Relaxed surfaces of RhSnCl5 (P21/c)

Miller indices refer to the conventional cell with roughly a = 9.1 Å, b = 6.8 Å, c = 14.1 Å, beta = 105.1°. A slab's termination, or an adsorbate's site, needn't be the most stable one. Unless it was free, the lattice is the bulk crystal's, which may come from another functional.

A (10-2) slab (40 Cl, 8 Rh and 8 Sn atoms), relaxed in r2SCAN:
56
Lattice="6.8369 0 0 0 19.79 0 0 0 24.9192" pbc="T T F"
Cl 5.177 8.639 7.183
Cl 5.079 18.534 7.183
Cl 1.666 1.184 7.811
Cl 6.8 4.653 7.824
Cl 3.364 5.264 7.784
Cl 1.753 11.079 7.811
Cl 3.455 14.548 7.824
Cl 0.054 15.159 7.784
Sn 5.637 7.527 9.162
Sn 4.619 17.422 9.162
Cl 1.222 7.613 9.258
Cl 2.197 17.508 9.258
Rh 1.667 5.062 9.396
Rh 5.086 5.064 9.378
Rh 1.751 14.957 9.396
Rh 5.169 14.959 9.378
Cl 4.641 2.527 9.543
Cl 5.614 12.422 9.543
Sn 2.216 2.593 9.566
Sn 1.203 12.488 9.566
Cl 5.021 9.011 10.838
Cl 5.235 18.906 10.838
Cl 3.384 5.47 10.947
Cl 0.035 15.365 10.947
Cl 6.782 4.863 10.987
Cl 3.473 14.758 10.987
Cl 1.702 1.416 11.494
Cl 1.717 11.311 11.494
Cl 5.12 2.09 13.425
Cl 5.135 11.985 13.425
Cl 0.055 8.537 13.932
Cl 3.363 18.432 13.932
Cl 3.453 7.931 13.972
Cl 6.802 17.826 13.972
Cl 1.816 4.39 14.081
Cl 1.602 14.285 14.081
Sn 5.634 0.912 15.353
Cl 1.223 0.979 15.376
Sn 4.621 10.807 15.353
Cl 2.196 10.874 15.376
Rh 1.75 8.337 15.541
Rh 5.169 8.338 15.523
Rh 1.668 18.232 15.541
Rh 5.086 18.233 15.523
Cl 5.615 5.788 15.661
Cl 4.64 15.683 15.661
Sn 1.2 5.874 15.757
Sn 2.218 15.769 15.757
Cl 5.084 2.322 17.108
Cl 3.473 8.137 17.136
Cl 0.037 8.748 17.095
Cl 5.171 12.217 17.108
Cl 6.783 18.032 17.136
Cl 3.382 18.643 17.095
Cl 1.66 4.762 17.736
Cl 1.758 14.657 17.736

A (10-2) slab (40 Cl, 8 Rh and 8 Sn atoms), relaxed in r2SCAN:
56
Lattice="6.8369 0 0 0 19.79 0 0 0 31.1127" pbc="T T F"
Cl 5.128 5.309 7.188
Cl 3.464 1.328 7.841
Cl 0.058 1.933 7.793
Cl 1.764 17.654 7.858
Sn 4.631 4.218 9.169
Cl 2.208 4.311 9.22
Rh 1.758 1.756 9.405
Rh 5.175 1.756 9.393
Cl 5.627 18.996 9.591
Sn 1.214 19.08 9.599
Cl 5.213 5.702 10.856
Cl 3.478 1.578 11.001
Cl 0.044 2.181 10.953
Cl 1.747 17.931 11.538
Cl 5.13 18.618 13.379
Cl 5.138 8.633 13.581
Cl 0.068 15.184 13.845
Cl 1.8 11.052 13.853
Cl 3.472 14.574 13.87
Cl 1.603 1.121 14.07
Cl 6.784 4.633 14.099
Cl 3.349 5.239 14.074
Sn 4.64 17.413 15.296
Rh 1.767 14.943 15.45
Rh 5.185 14.944 15.434
Cl 2.217 17.495 15.371
Sn 5.62 7.474 15.526
Cl 5.629 12.398 15.532
Cl 1.208 7.548 15.581
Sn 1.217 12.472 15.586
Cl 4.619 2.451 15.742
Rh 1.651 5.002 15.678
Rh 5.07 5.003 15.663
Sn 2.197 2.533 15.816
Cl 3.488 14.707 17.039
Cl 0.053 15.313 17.014
Cl 5.234 18.825 17.043
Cl 3.365 5.372 17.242
Cl 6.768 4.762 17.267
Cl 5.037 8.893 17.26
Cl 1.699 11.312 17.532
Cl 1.707 1.327 17.733
Cl 5.09 2.015 19.574
Cl 3.359 18.367 20.112
Cl 6.793 17.764 20.159
Cl 1.624 14.244 20.257
Cl 1.21 0.95 21.522
Sn 5.623 0.866 21.514
Rh 1.661 18.19 21.72
Rh 5.079 18.189 21.708
Cl 4.629 15.635 21.893
Sn 2.206 15.727 21.943
Cl 5.073 2.292 23.255
Cl 6.779 18.013 23.32
Cl 3.372 18.618 23.271
Cl 1.709 14.637 23.924

A (100) slab (40 Cl, 8 Rh and 8 Sn atoms), relaxed in r2SCAN:
56
Lattice="6.8369 0 0 0 14.0831 0 0 0 31.4669" pbc="T T F"
Cl 5.133 3.165 7.182
Cl 5.122 10.207 7.182
Cl 5.218 6.594 8.54
Cl 5.038 13.636 8.54
Cl 2.216 4.499 9.022
Cl 1.202 11.54 9.022
Sn 4.641 4.409 9.069
Sn 5.614 11.451 9.069
Cl 0.076 2.14 10.469
Cl 3.343 9.182 10.469
Cl 3.473 1.906 11.025
Cl 6.783 8.948 11.025
Rh 1.77 3.492 11.369
Rh 5.189 3.476 11.36
Rh 1.648 10.534 11.369
Rh 5.067 10.518 11.36
Cl 0.054 5.062 11.704
Cl 3.365 12.104 11.704
Cl 3.494 4.827 12.262
Cl 6.761 11.868 12.262
Sn 1.221 2.545 13.653
Cl 5.634 2.468 13.699
Cl 4.621 9.51 13.699
Sn 2.198 9.587 13.653
Cl 1.786 0.346 14.142
Cl 1.632 7.387 14.142
Cl 1.726 3.735 15.575
Cl 1.692 10.776 15.575
Cl 5.145 5.64 15.892
Cl 5.111 12.682 15.892
Cl 5.051 1.988 17.325
Cl 5.205 9.03 17.325
Sn 4.639 6.83 17.813
Cl 2.216 6.907 17.767
Cl 1.203 13.949 17.767
Sn 5.616 13.872 17.813
Cl 0.076 4.549 19.205
Cl 3.343 11.59 19.205
Cl 3.472 4.313 19.762
Cl 6.783 11.355 19.762
Rh 1.77 5.899 20.107
Rh 5.189 5.883 20.097
Rh 1.648 12.94 20.107
Rh 5.067 12.925 20.097
Cl 3.364 0.428 20.442
Cl 0.054 7.469 20.442
Cl 6.761 0.193 20.998
Cl 3.494 7.235 20.998
Cl 5.635 4.877 22.445
Sn 1.223 4.966 22.397
Cl 4.621 11.918 22.445
Sn 2.196 12.008 22.397
Cl 1.799 2.781 22.927
Cl 1.619 9.822 22.927
Cl 1.715 6.21 24.285
Cl 1.704 13.251 24.285

A (001) slab (20 Cl, 4 Rh and 4 Sn atoms), relaxed in r2SCAN:
28
Lattice="6.8369 0 0 0 9.0107 0 0 0 28.6861" pbc="T T F"
Cl 5.211 8.144 7.116
Cl 2.214 7.978 9.278
Sn 4.639 8.015 9.357
Cl 0.053 1.709 9.492
Cl 3.485 2.181 9.88
Cl 5.142 5.847 10.006
Rh 1.766 0.939 10.904
Rh 5.183 0.93 10.913
Cl 1.716 5.04 11.835
Cl 0.068 8.702 11.936
Cl 3.47 0.158 12.324
Sn 1.218 2.865 12.456
Cl 5.631 2.881 12.551
Cl 5.043 6.274 13.985
Cl 1.794 2.737 14.701
Cl 1.206 6.13 16.135
Sn 5.619 6.146 16.23
Cl 3.367 8.852 16.362
Cl 6.768 0.309 16.75
Cl 5.121 3.971 16.851
Rh 1.653 8.081 17.773
Rh 5.071 8.071 17.782
Cl 1.695 3.163 18.68
Cl 3.352 6.83 18.806
Cl 6.784 7.302 19.194
Sn 2.198 0.996 19.329
Cl 4.623 1.032 19.408
Cl 1.626 0.867 21.57

A (10-1) slab (40 Cl, 8 Rh and 8 Sn atoms), relaxed in r2SCAN:
56
Lattice="6.8369 0 0 0 14.6217 0 0 0 33.9386" pbc="T T F"
Cl 5.093 5.167 7.138
Cl 0.044 2.386 9.132
Cl 3.449 1.855 9.432
Sn 4.615 5.03 9.4
Cl 2.192 5.144 9.425
Cl 5.212 7.095 10.276
Rh 1.743 2.903 10.669
Rh 5.161 2.899 10.656
Cl 1.736 13.34 10.916
Cl 5.144 10.788 11.357
Sn 1.194 0.75 11.889
Cl 5.606 0.683 11.905
Cl 0.029 3.944 11.893
Cl 3.463 3.417 12.191
Cl 3.344 7.973 13.359
Sn 5.621 10.622 13.615
Cl 1.209 10.725 13.649
Cl 6.787 7.448 13.66
Cl 1.719 0.52 14.133
Cl 5.034 12.686 14.505
Rh 1.651 8.502 14.897
Rh 5.07 8.494 14.876
Cl 1.624 4.314 15.222
Cl 5.129 1.849 15.539
Cl 4.624 6.274 16.123
Sn 2.2 6.366 16.146
Cl 3.369 9.547 16.113
Cl 6.762 9.021 16.414
Cl 0.075 13.612 17.525
Sn 4.637 1.645 17.793
Cl 2.212 1.737 17.816
Cl 3.467 13.086 17.826
Cl 1.708 6.162 18.4
Cl 5.213 3.697 18.717
Rh 5.186 14.132 19.041
Rh 1.767 14.139 19.063
Cl 1.803 9.947 19.434
Cl 5.118 7.491 19.805
Cl 0.05 0.564 20.278
Cl 5.628 11.908 20.289
Sn 1.216 12.011 20.324
Cl 3.493 0.038 20.58
Cl 3.374 4.594 21.748
Cl 6.808 4.067 22.046
Cl 1.23 7.329 22.034
Sn 5.642 7.262 22.05
Cl 1.693 11.845 22.582
Cl 5.101 9.293 23.023
Rh 1.676 5.112 23.283
Rh 5.094 5.108 23.27
Cl 1.625 0.916 23.662
Cl 4.645 2.867 24.514
Sn 2.222 2.981 24.539
Cl 3.388 6.156 24.506
Cl 6.793 5.626 24.807
Cl 1.744 2.844 26.8
